Relaxed crystal structures

MnAlB4 (I-4m2), relaxed in r2SCAN:
{"group": "I-4m2", "cell": {"a": 3.051, "c": 10.357}, "sites": [["Mn", "2a", 0, 0, 0], ["Al", "2c", 0, 0.5, 0.25], ["B", "4e", 0, 0, 0.4185], ["B", "4f", 0, 0.5, 0.6661]]}

YMn2Al2B (P4/mmm), relaxed in r2SCAN:
{"group": "P4/mmm", "cell": {"a": 4, "c": 5.636}, "sites": [["Y", "1a", 0, 0, 0], ["Mn", "2e", 0, 0.5, 0.5], ["Al", "2h", 0.5, 0.5, 0.2321], ["B", "1b", 0, 0, 0.5]]}

Mn4Ni9Al3B2 (R-3m), relaxed in r2SCAN:
{"group": "R-3m", "cell": {"a": 5.301, "c": 25.205}, "sites": [["Mn", "3a", 0, 0, 0], ["Mn", "9e", 0.5, 0, 0], ["Al", "6c", 0, 0, 0.2455], ["Al", "3b", 0, 0, 0.5], ["Ni", "18h", 0.4889, 0.5111, 0.2522], ["Ni", "9d", 0.5, 0, 0.5], ["B", "6c", 0, 0, 0.1187]]}

MnAl2B6 (R-3m), relaxed in r2SCAN:
{"group": "R-3m", "cell": {"a": 5.195, "c": 9.711}, "sites": [["Mn", "3a", 0, 0, 0], ["Al", "6c", 0, 0, 0.3327], ["B", "18g", 0.3327, 0, 0.5]]}

Hf4MnAlB4 (P-6m2), relaxed in r2SCAN:
{"group": "P-6m2", "cell": {"a": 3.133, "c": 16.34}, "sites": [["Mn", "1a", 0, 0, 0], ["Al", "1b", 0, 0, 0.5], ["Hf", "2h", "1/3", "2/3", 0.1466], ["Hf", "2h", "1/3", "2/3", 0.3551], ["B", "2g", 0, 0, 0.2512], ["B", "2i", "2/3", "1/3", 0.2513]]}

MnIr4AlB2 (R-3m), relaxed in r2SCAN:
{"group": "R-3m", "cell": {"a": 2.825, "c": 42.761}, "sites": [["Mn", "3a", 0, 0, 0], ["Al", "3b", 0, 0, 0.5], ["Ir", "6c", 0, 0, 0.2829], ["Ir", "6c", 0, 0, 0.2151], ["B", "6c", 0, 0, 0.0836]]}

Mn2Ir5AlB2 (P4/mbm), relaxed in r2SCAN:
{"group": "P4/mbm", "cell": {"a": 9.348, "c": 2.899}, "sites": [["Al", "2a", 0, 0, 0], ["Mn", "4g", 0.1772, 0.6772, 0], ["Ir", "2c", 0, 0.5, 0.5], ["Ir", "8j", 0.0709, 0.2132, 0.5], ["B", "4g", 0.6264, 0.1264, 0]]}

MnRu4AlB2 (R-3m), relaxed in r2SCAN:
{"group": "R-3m", "cell": {"a": 2.794, "c": 42.527}, "sites": [["Mn", "3a", 0, 0, 0], ["Al", "3b", 0, 0, 0.5], ["Ru", "6c", 0, 0, 0.2839], ["Ru", "6c", 0, 0, 0.2159], ["B", "6c", 0, 0, 0.0835]]}
